Relaxed crystal structures

NbTc2 (I4/mmm), relaxed in r2SCAN:
{"group": "I4/mmm", "cell": {"a": 3.148, "c": 9.389}, "sites": [["Nb", "2a", 0, 0, 0], ["Tc", "4e", 0, 0, 0.3355]]}
